Relaxed structures from a DFT study of these cases:
- MoO2Br2 adsorbed on a full inhibitor layer of aniline (bound by aniline → C6H6N* + ½ H2; 2.6 per nm²) on bare Mo(110)
- the reaction [C6H5N]H* + MoO2Br2 → [C6H5N]MoO2Br* + HBr at a full inhibitor layer of aniline (bound by aniline → C6H6N* + ½ H2; 2.6 per nm²) on bare Mo(110)
- MoO2Br2 adsorbed on a full inhibitor layer of aniline (bound by aniline → C6H6N* + ½ H2; 2.6 per nm²), less one molecule per cell, on bare Mo(110)

They can include metastable forms and reference structures, such as a clean host or a free molecule. Learned potentials proposed many of the starting structures, and made any amorphous part.

A slab (Br2C24H24Mo89N4O2), relaxed in r2SCAN+rVV10 with the first 44 atoms held:
145
Lattice="12.9631 0 0 -6.1003 11.8623 0 0 0 27.5" pbc="T T F"
Mo 6.482 0 6
Mo 9.15 0.539 6
Mo 11.819 1.078 6
Mo 1.525 1.618 6
Mo 4.194 2.157 6
Mo 6.863 2.696 6
Mo 9.532 3.235 6
Mo -0.762 3.774 6
Mo 1.906 4.314 6
Mo 4.575 4.853 6
Mo 7.244 5.392 6
Mo -3.05 5.931 6
Mo -0.381 6.47 6
Mo 2.288 7.01 6
Mo 4.957 7.549 6
Mo 7.625 8.088 6
Mo -2.669 8.627 6
Mo 0 9.166 6
Mo 2.669 9.706 6
Mo 5.338 10.245 6
Mo -4.957 10.784 6
Mo -2.288 11.323 6
Mo 0 0 8.223
Mo 2.669 0.539 8.223
Mo 5.338 1.078 8.223
Mo 8.007 1.618 8.223
Mo 10.676 2.157 8.223
Mo 0.381 2.696 8.223
Mo 3.05 3.235 8.223
Mo 5.719 3.774 8.223
Mo 8.388 4.314 8.223
Mo -1.906 4.853 8.223
Mo 0.763 5.392 8.223
Mo 3.431 5.931 8.223
Mo 6.1 6.47 8.223
Mo 8.769 7.01 8.223
Mo -1.525 7.549 8.223
Mo 1.144 8.088 8.223
Mo 3.813 8.627 8.223
Mo 6.482 9.166 8.223
Mo -3.813 9.706 8.223
Mo -1.144 10.245 8.223
Mo 1.525 10.784 8.223
Mo 4.194 11.323 8.223
Mo 11.82 1.064 10.438
Mo 1.516 1.598 10.376
Mo 6.866 2.681 10.441
Mo 9.535 3.234 10.44
Mo 4.586 4.856 10.431
Mo 2.289 6.995 10.44
Mo 4.946 7.53 10.377
Mo -2.664 8.614 10.438
Mo 0.007 9.164 10.438
Mo -4.945 10.786 10.429
Mo 6.474 0.043 10.463
Mo 9.174 0.539 10.514
Mo 4.186 2.156 10.475
Mo -0.791 3.801 10.458
Mo 1.916 4.311 10.473
Mo 7.231 5.407 10.457
Mo -3.058 5.976 10.463
Mo -0.358 6.47 10.515
Mo 7.618 8.087 10.477
Mo 2.641 9.732 10.457
Mo 5.347 10.241 10.472
Mo -2.298 11.339 10.456
Mo 0.497 2.653 12.539
Mo 8.458 4.3 12.538
Mo 3.929 8.587 12.541
Mo -1.068 10.225 12.532
Mo 2.71 0.547 12.608
Mo 3.027 3.253 12.577
Mo 5.636 3.756 12.632
Mo -1.85 4.83 12.611
Mo 3.441 5.922 12.642
Mo 6.136 6.478 12.614
Mo 6.463 9.182 12.578
Mo -3.889 9.696 12.628
Mo 1.576 10.764 12.606
Mo -6.094 11.855 12.636
Mo 7.981 1.695 12.736
Mo 10.758 2.137 12.71
Mo -1.548 7.63 12.735
Mo 1.228 8.065 12.711
Mo 5.329 1.029 12.797
Mo 0.706 5.444 12.768
Mo 8.767 6.959 12.773
Mo 4.14 11.375 12.759
N 7.369 5.861 14.307
N -2.175 11.825 14.339
N -0.699 4.614 14.398
N 2.735 10.54 14.392
C 7.086 4.445 14.471
C -2.451 10.404 14.476
C -0.639 3.19 14.562
C 2.802 9.114 14.563
C 0.781 1.155 14.717
C 0.682 2.609 14.703
C 8.173 3.496 14.679
C 4.223 7.081 14.73
C 4.124 8.535 14.708
C -1.362 9.457 14.692
C 11.283 0.943 14.801
C 6.563 1.619 14.846
C 5.481 2.594 14.821
C 5.755 4.005 14.801
C 1.759 6.868 14.803
C -2.969 7.575 14.828
C -4.056 8.544 14.811
C -3.784 9.953 14.797
C 12.597 0.317 14.86
C 7.922 2.099 14.93
C 11.153 2.386 14.855
C 3.074 6.246 14.869
C -1.616 8.057 14.936
C 1.627 8.311 14.853
H 9.107 3.923 15.027
H 1.732 0.767 15.067
H 5.174 6.694 15.086
H -0.436 9.887 15.058
H 1.448 3.202 15.2
H -1.017 5.096 15.24
H 7.48 6.297 15.228
H 4.893 9.127 15.2
H 2.526 11.052 15.249
H 3.942 0.423 15.252
H 10.485 0.379 15.276
H 6.369 0.663 15.32
H 4.529 2.319 15.265
H 5.063 4.688 15.269
H 0.957 6.3 15.268
H -3.154 6.612 15.288
H 7.962 8.254 15.26
H -4.485 10.632 15.257
H 3.161 5.31 15.411
H 0.828 8.751 15.432
H 6.585 11.248 15.409
H 8.626 1.551 15.545
H 10.367 2.826 15.451
H -0.922 7.494 15.549
O -2.505 5.022 16.841
O 7.893 6.2 17.171
Mo 9.09 5.193 17.855
Br 8.16 3.011 18.391
Br 9.766 6.059 20.011

A slab (Br2C24H24Mo89N4O2), relaxed in r2SCAN+rVV10 with the first 44 atoms held:
145
Lattice="12.9631 0 0 -6.1003 11.8623 0 0 0 27.5" pbc="T T F"
Mo 6.482 0 6
Mo 9.15 0.539 6
Mo 11.819 1.078 6
Mo 1.525 1.618 6
Mo 4.194 2.157 6
Mo 6.863 2.696 6
Mo 9.532 3.235 6
Mo -0.762 3.774 6
Mo 1.906 4.314 6
Mo 4.575 4.853 6
Mo 7.244 5.392 6
Mo -3.05 5.931 6
Mo -0.381 6.47 6
Mo 2.288 7.01 6
Mo 4.957 7.549 6
Mo 7.625 8.088 6
Mo -2.669 8.627 6
Mo 0 9.166 6
Mo 2.669 9.706 6
Mo 5.338 10.245 6
Mo -4.957 10.784 6
Mo -2.288 11.323 6
Mo 0 0 8.223
Mo 2.669 0.539 8.223
Mo 5.338 1.078 8.223
Mo 8.007 1.618 8.223
Mo 10.676 2.157 8.223
Mo 0.381 2.696 8.223
Mo 3.05 3.235 8.223
Mo 5.719 3.774 8.223
Mo 8.388 4.314 8.223
Mo -1.906 4.853 8.223
Mo 0.763 5.392 8.223
Mo 3.431 5.931 8.223
Mo 6.1 6.47 8.223
Mo 8.769 7.01 8.223
Mo -1.525 7.549 8.223
Mo 1.144 8.088 8.223
Mo 3.813 8.627 8.223
Mo 6.482 9.166 8.223
Mo -3.813 9.706 8.223
Mo -1.144 10.245 8.223
Mo 1.525 10.784 8.223
Mo 4.194 11.323 8.223
Mo 11.82 1.064 10.437
Mo 1.516 1.598 10.376
Mo 6.867 2.681 10.442
Mo 9.535 3.233 10.441
Mo 4.587 4.855 10.431
Mo 2.289 6.994 10.439
Mo 4.946 7.53 10.378
Mo -2.663 8.614 10.437
Mo 0.007 9.163 10.438
Mo -4.945 10.786 10.428
Mo 6.475 0.042 10.464
Mo 9.174 0.539 10.514
Mo 4.186 2.156 10.475
Mo -0.791 3.802 10.457
Mo 1.916 4.31 10.473
Mo 7.232 5.406 10.457
Mo -3.058 5.976 10.464
Mo -0.357 6.468 10.516
Mo 7.617 8.087 10.476
Mo 2.641 9.732 10.456
Mo 5.347 10.241 10.473
Mo -2.298 11.339 10.455
Mo 0.497 2.654 12.539
Mo 8.455 4.301 12.541
Mo 3.93 8.587 12.54
Mo -1.069 10.224 12.532
Mo 2.709 0.547 12.606
Mo 3.028 3.252 12.578
Mo 5.636 3.753 12.631
Mo -1.849 4.828 12.612
Mo 3.44 5.92 12.643
Mo 6.136 6.477 12.613
Mo 6.465 9.182 12.58
Mo -3.887 9.694 12.627
Mo 1.578 10.762 12.606
Mo -6.095 11.853 12.637
Mo 7.982 1.696 12.738
Mo 10.758 2.137 12.711
Mo -1.546 7.63 12.736
Mo 1.229 8.065 12.711
Mo 5.329 1.026 12.796
Mo 0.705 5.443 12.768
Mo 8.77 6.958 12.769
Mo 4.141 11.374 12.759
N 7.374 5.852 14.301
N -2.173 11.822 14.335
N -0.7 4.614 14.4
N 2.737 10.54 14.392
C 7.087 4.437 14.472
C -2.449 10.401 14.473
C -0.64 3.19 14.561
C 2.804 9.113 14.562
C 0.781 1.155 14.713
C 0.682 2.609 14.701
C 8.173 3.487 14.68
C 4.229 7.08 14.723
C 4.127 8.535 14.706
C -1.36 9.454 14.691
C 11.283 0.943 14.801
C 6.559 1.614 14.849
C 5.48 2.591 14.826
C 5.755 4.001 14.803
C 1.763 6.866 14.802
C -2.97 7.572 14.826
C -4.055 8.542 14.813
C -3.782 9.951 14.796
C 12.597 0.316 14.858
C 7.919 2.091 14.932
C 11.153 2.386 14.857
C 3.08 6.244 14.866
C -1.615 8.054 14.934
C 1.631 8.309 14.854
H 9.107 3.912 15.029
H 1.733 0.767 15.062
H 5.18 6.694 15.08
H -0.435 9.883 15.06
H 3.946 0.421 15.248
H 1.447 3.2 15.201
H -1.016 5.097 15.243
H 7.49 6.293 15.219
H 4.896 9.124 15.201
H 2.532 11.052 15.25
H 10.486 0.379 15.279
H 6.362 0.657 15.321
H 4.526 2.317 15.267
H 5.062 4.686 15.264
H 0.963 6.298 15.269
H -3.155 6.609 15.286
H 7.963 8.253 15.261
H -4.484 10.631 15.253
H 3.168 5.313 15.416
H 0.831 8.748 15.432
H 6.587 11.249 15.409
H 8.623 1.542 15.546
H 10.37 2.827 15.456
H -0.921 7.49 15.546
O 10.367 5.004 16.855
O 7.847 6.287 17.152
Mo 8.994 5.23 17.85
Br 7.953 3.094 18.362
Br 9.674 6.062 20.017

A slab (Br2C24H24Mo89N4O2, net moment 0.7 μB), relaxed in r2SCAN+rVV10 with the first 44 atoms held:
145
Lattice="12.9631 0 0 -6.1003 11.8623 0 0 0 27.5" pbc="T T F"
Mo 6.482 0 6
Mo 9.15 0.539 6
Mo 11.819 1.078 6
Mo 1.525 1.618 6
Mo 4.194 2.157 6
Mo 6.863 2.696 6
Mo 9.532 3.235 6
Mo -0.762 3.774 6
Mo 1.906 4.314 6
Mo 4.575 4.853 6
Mo 7.244 5.392 6
Mo -3.05 5.931 6
Mo -0.381 6.47 6
Mo 2.288 7.01 6
Mo 4.957 7.549 6
Mo 7.625 8.088 6
Mo -2.669 8.627 6
Mo 0 9.166 6
Mo 2.669 9.706 6
Mo 5.338 10.245 6
Mo -4.957 10.784 6
Mo -2.288 11.323 6
Mo 0 0 8.223
Mo 2.669 0.539 8.223
Mo 5.338 1.078 8.223
Mo 8.007 1.618 8.223
Mo 10.676 2.157 8.223
Mo 0.381 2.696 8.223
Mo 3.05 3.235 8.223
Mo 5.719 3.774 8.223
Mo 8.388 4.314 8.223
Mo -1.906 4.853 8.223
Mo 0.763 5.392 8.223
Mo 3.431 5.931 8.223
Mo 6.1 6.47 8.223
Mo 8.769 7.01 8.223
Mo -1.525 7.549 8.223
Mo 1.144 8.088 8.223
Mo 3.813 8.627 8.223
Mo 6.482 9.166 8.223
Mo -3.813 9.706 8.223
Mo -1.144 10.245 8.223
Mo 1.525 10.784 8.223
Mo 4.194 11.323 8.223
Mo 11.819 1.064 10.438
Mo 1.516 1.598 10.375
Mo 6.867 2.682 10.442
Mo 9.534 3.234 10.442
Mo 4.586 4.855 10.431
Mo 2.289 6.994 10.44
Mo 4.946 7.53 10.377
Mo -2.662 8.615 10.435
Mo 0.007 9.164 10.438
Mo -4.946 10.786 10.428
Mo 6.475 0.042 10.463
Mo 9.174 0.539 10.515
Mo 4.186 2.155 10.474
Mo -0.792 3.802 10.458
Mo 1.916 4.311 10.473
Mo 7.231 5.405 10.458
Mo -3.059 5.976 10.464
Mo -0.357 6.469 10.515
Mo 7.616 8.087 10.476
Mo 2.641 9.732 10.457
Mo 5.347 10.241 10.471
Mo -2.298 11.338 10.456
Mo 0.496 2.652 12.536
Mo 8.452 4.305 12.548
Mo 3.931 8.586 12.538
Mo -1.068 10.223 12.533
Mo 2.708 0.546 12.607
Mo 3.026 3.251 12.578
Mo 5.632 3.749 12.629
Mo -1.846 4.827 12.613
Mo 3.443 5.921 12.644
Mo 6.136 6.477 12.616
Mo 6.464 9.179 12.58
Mo -3.887 9.693 12.625
Mo 1.578 10.76 12.607
Mo -6.094 11.853 12.635
Mo 7.981 1.696 12.738
Mo 10.758 2.135 12.711
Mo -1.544 7.629 12.732
Mo 1.23 8.063 12.711
Mo 5.328 1.024 12.794
Mo 0.707 5.442 12.768
Mo 8.774 6.959 12.759
Mo 4.141 11.374 12.76
N 7.381 5.83 14.29
N -2.174 11.816 14.333
N -0.691 4.61 14.396
N 2.739 10.536 14.391
C 7.085 4.418 14.463
C -2.45 10.395 14.471
C -0.634 3.187 14.561
C 2.808 9.11 14.563
C 0.784 1.15 14.717
C 0.687 2.604 14.699
C 8.17 3.465 14.676
C 4.234 7.078 14.734
C 4.13 8.532 14.706
C -1.359 9.45 14.693
C 11.285 0.942 14.807
C 6.552 1.601 14.845
C 5.474 2.58 14.822
C 5.753 3.99 14.799
C 1.768 6.863 14.804
C -2.967 7.57 14.817
C -4.054 8.537 14.809
C -3.783 9.945 14.795
C 12.598 0.315 14.861
C 7.912 2.072 14.933
C 11.158 2.385 14.857
C 3.085 6.244 14.871
C -1.615 8.051 14.933
C 1.635 8.306 14.853
H 9.101 3.89 15.035
H 1.734 0.76 15.068
H 5.184 6.693 15.093
H -0.437 9.88 15.067
H 3.956 0.412 15.247
H 1.452 3.195 15.197
H -1.026 5.087 15.237
H 7.535 6.256 15.212
H 4.899 9.127 15.195
H 2.533 11.048 15.249
H 10.488 0.381 15.285
H 6.353 0.645 15.318
H 4.521 2.31 15.267
H 5.071 4.677 15.274
H 0.967 6.294 15.268
H -3.15 6.604 15.273
H 7.966 8.243 15.26
H -4.482 10.625 15.257
H 3.172 5.307 15.412
H 0.834 8.743 15.432
H 6.586 11.243 15.406
H 10.376 2.828 15.457
H -0.925 7.484 15.549
H 8.611 1.527 15.555
O -2.468 5.022 16.786
O 7.895 6.22 17.105
Mo 9.116 5.229 17.792
Br 8.195 3.045 18.395
Br 9.781 6.089 19.965

A slab (Br2C24H24Mo89N4O2), relaxed in r2SCAN+rVV10 with the first 44 atoms held:
145
Lattice="12.9631 0 0 -6.1003 11.8623 0 0 0 27.5" pbc="T T F"
Mo 6.482 0 6
Mo 9.15 0.539 6
Mo 11.819 1.078 6
Mo 1.525 1.618 6
Mo 4.194 2.157 6
Mo 6.863 2.696 6
Mo 9.532 3.235 6
Mo -0.762 3.774 6
Mo 1.906 4.314 6
Mo 4.575 4.853 6
Mo 7.244 5.392 6
Mo -3.05 5.931 6
Mo -0.381 6.47 6
Mo 2.288 7.01 6
Mo 4.957 7.549 6
Mo 7.625 8.088 6
Mo -2.669 8.627 6
Mo 0 9.166 6
Mo 2.669 9.706 6
Mo 5.338 10.245 6
Mo -4.957 10.784 6
Mo -2.288 11.323 6
Mo 0 0 8.223
Mo 2.669 0.539 8.223
Mo 5.338 1.078 8.223
Mo 8.007 1.618 8.223
Mo 10.676 2.157 8.223
Mo 0.381 2.696 8.223
Mo 3.05 3.235 8.223
Mo 5.719 3.774 8.223
Mo 8.388 4.314 8.223
Mo -1.906 4.853 8.223
Mo 0.763 5.392 8.223
Mo 3.431 5.931 8.223
Mo 6.1 6.47 8.223
Mo 8.769 7.01 8.223
Mo -1.525 7.549 8.223
Mo 1.144 8.088 8.223
Mo 3.813 8.627 8.223
Mo 6.482 9.166 8.223
Mo -3.813 9.706 8.223
Mo -1.144 10.245 8.223
Mo 1.525 10.784 8.223
Mo 4.194 11.323 8.223
Mo 9.148 0.506 10.424
Mo 1.524 1.609 10.416
Mo 6.863 2.672 10.429
Mo 9.544 3.215 10.405
Mo -0.776 3.807 10.433
Mo 4.576 4.851 10.449
Mo 2.297 7.012 10.423
Mo 4.939 7.532 10.389
Mo -4.92 10.801 10.435
Mo 11.806 1.056 10.468
Mo 4.205 2.153 10.508
Mo 1.923 4.334 10.461
Mo 7.218 5.394 10.471
Mo 9.882 5.947 10.464
Mo -0.378 6.481 10.491
Mo 7.615 8.078 10.469
Mo -2.663 8.614 10.45
Mo 0.006 9.163 10.458
Mo 2.663 9.74 10.469
Mo 5.379 10.245 10.461
Mo -2.277 11.324 10.478
Mo 0.362 11.855 10.464
Mo 10.678 2.124 12.53
Mo 0.362 2.754 12.47
Mo 6.472 9.203 12.54
Mo 7.989 1.584 12.568
Mo 8.49 4.219 12.592
Mo -1.881 4.825 12.61
Mo 6.097 6.487 12.605
Mo 3.887 8.63 12.611
Mo -3.91 9.661 12.628
Mo -1.157 10.293 12.619
Mo 5.404 1.087 12.726
Mo 3.028 3.227 12.659
Mo 5.702 3.754 12.678
Mo 0.671 5.472 12.674
Mo 3.422 5.967 12.653
Mo -1.577 7.586 12.72
Mo 1.178 8.073 12.668
Mo 1.612 10.75 12.704
Mo 0.105 0.036 12.793
Mo 2.642 0.625 12.798
Mo 8.694 6.981 12.79
Mo 4.238 11.339 12.78
N -0.612 4.621 14.344
N 7.26 6.079 14.346
N -2.055 11.579 14.293
C -0.714 2.128 14.546
C 7.173 4.656 14.51
C -2.445 10.2 14.524
C 1.452 3.321 14.576
C 0.013 3.354 14.582
C 2.203 2.078 14.665
C 8.356 2.498 14.727
C 1.791 6.617 14.659
C 2.416 9.018 14.706
C -1.39 9.22 14.716
O 4.228 11.535 14.668
C 1.393 0.839 14.773
C -0.051 0.872 14.843
C 7.093 1.801 14.785
H 11.178 2.202 14.786
C 5.863 2.576 14.822
C 8.417 3.947 14.758
C 5.91 4.018 14.831
C 3.172 6.204 14.841
C 4.151 7.233 14.76
C -3.046 7.395 14.831
C 1.417 8.005 14.827
C -4.093 8.393 14.799
C 3.815 8.638 14.77
C -3.799 9.794 14.797
H 1.947 4.218 14.915
C -1.681 7.834 14.93
N 2.004 10.367 14.949
H 1.055 5.942 15.08
H 5.151 7.001 15.104
H -0.456 9.603 15.095
H 4.391 0.157 15.15
H 9.185 1.968 15.175
H -0.768 5.157 15.197
H 7.186 6.571 15.237
H 7.91 8.175 15.248
H 4.582 9.294 15.164
H 7.098 0.847 15.297
H 5.011 2.138 15.332
H 9.19 4.431 15.346
H 5.14 4.586 15.335
H -3.269 6.434 15.277
H -4.52 10.418 15.289
H 3.047 2.1 15.355
H 3.391 5.323 15.434
H 1.845 0.137 15.455
H 12.42 0.158 15.492
H -0.993 7.236 15.516
H 0.591 8.23 15.482
H 1.125 10.313 15.46
Mo 3.482 11.107 16.347
O 9.245 0.73 17.024
Br 5.683 10.307 17.286
Br 2.266 9.552 17.931

A slab (Br2C24H24Mo89N4O2, net moment 0.8 μB), relaxed in r2SCAN+rVV10 with the first 44 atoms held:
145
Lattice="12.9631 0 0 -6.1003 11.8623 0 0 0 27.5" pbc="T T F"
Mo 6.482 0 6
Mo 9.15 0.539 6
Mo 11.819 1.078 6
Mo 1.525 1.618 6
Mo 4.194 2.157 6
Mo 6.863 2.696 6
Mo 9.532 3.235 6
Mo -0.762 3.774 6
Mo 1.906 4.314 6
Mo 4.575 4.853 6
Mo 7.244 5.392 6
Mo -3.05 5.931 6
Mo -0.381 6.47 6
Mo 2.288 7.01 6
Mo 4.957 7.549 6
Mo 7.625 8.088 6
Mo -2.669 8.627 6
Mo 0 9.166 6
Mo 2.669 9.706 6
Mo 5.338 10.245 6
Mo -4.957 10.784 6
Mo -2.288 11.323 6
Mo 0 0 8.223
Mo 2.669 0.539 8.223
Mo 5.338 1.078 8.223
Mo 8.007 1.618 8.223
Mo 10.676 2.157 8.223
Mo 0.381 2.696 8.223
Mo 3.05 3.235 8.223
Mo 5.719 3.774 8.223
Mo 8.388 4.314 8.223
Mo -1.906 4.853 8.223
Mo 0.763 5.392 8.223
Mo 3.431 5.931 8.223
Mo 6.1 6.47 8.223
Mo 8.769 7.01 8.223
Mo -1.525 7.549 8.223
Mo 1.144 8.088 8.223
Mo 3.813 8.627 8.223
Mo 6.482 9.166 8.223
Mo -3.813 9.706 8.223
Mo -1.144 10.245 8.223
Mo 1.525 10.784 8.223
Mo 4.194 11.323 8.223
Mo 9.152 0.504 10.428
Mo 1.524 1.611 10.413
Mo 6.863 2.671 10.429
Mo 9.544 3.214 10.404
Mo -0.776 3.807 10.432
Mo 4.576 4.852 10.45
Mo 2.298 7.012 10.423
Mo 4.938 7.532 10.39
Mo -2.663 8.613 10.449
Mo -4.919 10.8 10.433
Mo 11.805 1.054 10.468
Mo 4.204 2.153 10.508
Mo 1.924 4.335 10.462
Mo 7.218 5.394 10.47
Mo 9.882 5.947 10.464
Mo -0.379 6.481 10.491
Mo 7.615 8.077 10.466
Mo 0.007 9.164 10.458
Mo 2.666 9.74 10.473
Mo 5.375 10.244 10.462
Mo -2.277 11.324 10.477
Mo 0.362 11.856 10.463
Mo 10.68 2.124 12.528
Mo 0.363 2.755 12.468
Mo 6.469 9.207 12.543
Mo 7.988 1.587 12.565
Mo 8.49 4.218 12.594
Mo -1.883 4.826 12.609
Mo 6.096 6.49 12.602
Mo 3.888 8.634 12.618
Mo -3.91 9.659 12.627
Mo -1.161 10.292 12.617
Mo 5.408 1.085 12.73
Mo 3.028 3.225 12.659
Mo 5.699 3.755 12.675
Mo 0.672 5.47 12.673
Mo 3.421 5.969 12.656
Mo -1.577 7.585 12.719
Mo 1.176 8.071 12.667
Mo 1.611 10.748 12.7
Mo 0.1 0.028 12.773
Mo 2.643 0.623 12.796
Mo 8.693 6.98 12.787
Mo 4.244 11.347 12.82
N -0.613 4.62 14.343
N 7.258 6.077 14.342
N -2.057 11.577 14.294
C -0.72 2.127 14.538
C 7.167 4.654 14.506
C -2.448 10.198 14.522
C 1.448 3.315 14.574
C 0.01 3.352 14.582
C 2.196 2.07 14.66
C 8.342 2.492 14.721
C 1.794 6.61 14.659
C 2.404 9.012 14.702
C -1.394 9.216 14.713
O 4.206 11.552 14.705
C 1.382 0.831 14.761
C -0.061 0.865 14.824
C 7.073 1.799 14.775
H 11.172 2.203 14.777
C 5.848 2.581 14.822
C 8.408 3.94 14.759
C 5.903 4.021 14.829
C 3.176 6.205 14.843
C 4.15 7.241 14.765
C -3.051 7.391 14.828
C 1.41 7.995 14.824
C -4.097 8.39 14.796
C 3.807 8.644 14.78
C -3.801 9.791 14.795
H 1.947 4.21 14.914
C -1.686 7.829 14.929
N 1.976 10.358 14.942
H 1.061 5.93 15.077
H 5.151 7.012 15.108
H -0.462 9.596 15.1
H 4.383 0.155 15.153
H 9.169 1.958 15.168
H -0.767 5.156 15.197
H 7.192 6.566 15.235
H 7.905 8.172 15.243
H 4.561 9.307 15.185
H 7.074 0.846 15.289
H 4.996 2.146 15.334
H 9.182 4.421 15.349
H 5.135 4.594 15.331
H -3.275 6.43 15.274
H -4.523 10.416 15.285
H 1.831 0.129 15.445
H 3.037 2.086 15.354
H 3.399 5.324 15.434
H 1.088 10.293 15.437
H 12.405 0.151 15.468
H -1 7.232 15.516
H 0.583 8.215 15.478
Mo 3.397 11.113 16.381
O 9.067 0.713 17.054
Br 5.614 10.421 17.353
Br 2.229 9.493 17.927

A slab (Br2C24H24Mo89N4O2), relaxed in r2SCAN+rVV10 with the first 44 atoms held:
145
Lattice="12.9631 0 0 -6.1003 11.8623 0 0 0 27.5" pbc="T T F"
Mo 6.482 0 6
Mo 9.15 0.539 6
Mo 11.819 1.078 6
Mo 1.525 1.618 6
Mo 4.194 2.157 6
Mo 6.863 2.696 6
Mo 9.532 3.235 6
Mo -0.762 3.774 6
Mo 1.906 4.314 6
Mo 4.575 4.853 6
Mo 7.244 5.392 6
Mo -3.05 5.931 6
Mo -0.381 6.47 6
Mo 2.288 7.01 6
Mo 4.957 7.549 6
Mo 7.625 8.088 6
Mo -2.669 8.627 6
Mo 0 9.166 6
Mo 2.669 9.706 6
Mo 5.338 10.245 6
Mo -4.957 10.784 6
Mo -2.288 11.323 6
Mo 0 0 8.223
Mo 2.669 0.539 8.223
Mo 5.338 1.078 8.223
Mo 8.007 1.618 8.223
Mo 10.676 2.157 8.223
Mo 0.381 2.696 8.223
Mo 3.05 3.235 8.223
Mo 5.719 3.774 8.223
Mo 8.388 4.314 8.223
Mo -1.906 4.853 8.223
Mo 0.763 5.392 8.223
Mo 3.431 5.931 8.223
Mo 6.1 6.47 8.223
Mo 8.769 7.01 8.223
Mo -1.525 7.549 8.223
Mo 1.144 8.088 8.223
Mo 3.813 8.627 8.223
Mo 6.482 9.166 8.223
Mo -3.813 9.706 8.223
Mo -1.144 10.245 8.223
Mo 1.525 10.784 8.223
Mo 4.194 11.323 8.223
Mo 6.477 0.03 10.448
Mo 11.833 1.072 10.407
Mo 1.551 1.606 10.389
Mo 6.857 2.679 10.431
Mo 9.535 3.233 10.43
Mo -3.072 5.975 10.44
Mo -0.406 6.46 10.44
Mo 4.935 7.529 10.43
Mo -2.668 8.615 10.435
Mo 0.006 9.148 10.433
Mo 2.661 9.739 10.434
Mo 5.347 10.243 10.45
Mo -4.943 10.774 10.437
Mo 9.172 0.557 10.485
Mo 4.199 2.132 10.48
Mo -0.776 3.799 10.455
Mo 1.916 4.322 10.496
Mo 4.564 4.849 10.484
Mo 7.226 5.398 10.461
Mo 2.262 6.98 10.483
Mo 7.611 8.072 10.509
Mo -2.29 11.328 10.473
Mo 8.433 4.332 12.52
Mo 3.757 8.712 12.478
Mo 0.5 2.544 12.588
Mo 5.654 3.715 12.62
Mo -1.885 4.826 12.568
Mo 1.131 8.001 12.553
Mo -1.064 10.219 12.555
Mo 1.558 10.783 12.569
Mo -6.081 11.833 12.56
Mo 2.732 0.544 12.695
Mo 8.005 1.681 12.675
Mo 10.762 2.119 12.693
Mo 8.798 6.958 12.749
Mo -1.511 7.57 12.696
Mo 6.447 9.132 12.656
Mo -3.875 9.651 12.653
Mo 4.133 11.448 12.694
Mo 5.331 1.033 12.756
Mo 3.031 3.234 12.787
Mo 0.682 5.354 12.766
Mo 3.471 5.976 12.848
Mo 6.018 6.565 12.814
O 2.235 4.736 14.003
N -0.805 4.507 14.32
N 7.471 5.754 14.283
N 2.807 10.712 14.327
N -2.07 11.703 14.312
C -0.749 3.076 14.434
C 0.723 1.049 14.502
C 7.219 4.33 14.455
C 2.624 8.255 14.533
C -2.326 10.285 14.496
C 4.819 9.325 14.559
C 3.39 9.44 14.581
C 12.56 0.187 14.748
C 0.596 2.506 14.695
C 8.31 3.407 14.662
C 5.542 8.056 14.651
C -1.225 9.347 14.717
C 11.25 0.836 14.793
C 6.736 1.498 14.814
C 11.096 2.269 14.85
C 5.652 2.451 14.79
C 5.909 3.859 14.754
C 4.684 6.843 14.787
C 3.253 6.994 14.833
C -2.822 7.467 14.845
H 1.545 8.347 14.759
C -3.917 8.423 14.812
C -3.668 9.845 14.81
H 5.354 10.213 14.845
H 1.675 0.674 14.883
C 8.071 2.009 14.897
C -1.479 7.95 14.943
H 9.248 3.843 14.974
H -0.279 9.747 15.073
H 4.042 0.331 15.217
H -0.764 5.001 15.213
H 7.619 6.201 15.192
H 2.663 11.274 15.163
H 10.49 0.292 15.341
H 6.553 0.525 15.255
H 4.728 2.164 15.279
H 5.226 4.504 15.259
H -3.011 6.487 15.271
H 8.123 8.127 15.291
H -4.331 10.511 15.347
H 8.807 1.444 15.45
H 6.356 8.064 15.376
H 6.637 11.211 15.417
H 10.353 2.69 15.508
H 5.065 6.131 15.506
H 2.702 6.344 15.496
H -0.741 7.358 15.475
H 0.845 2.809 15.745
Mo 2.622 3.677 15.692
O 3.893 4.399 16.527
Br 0.89 5.116 16.955
Br 2.79 1.515 17.053
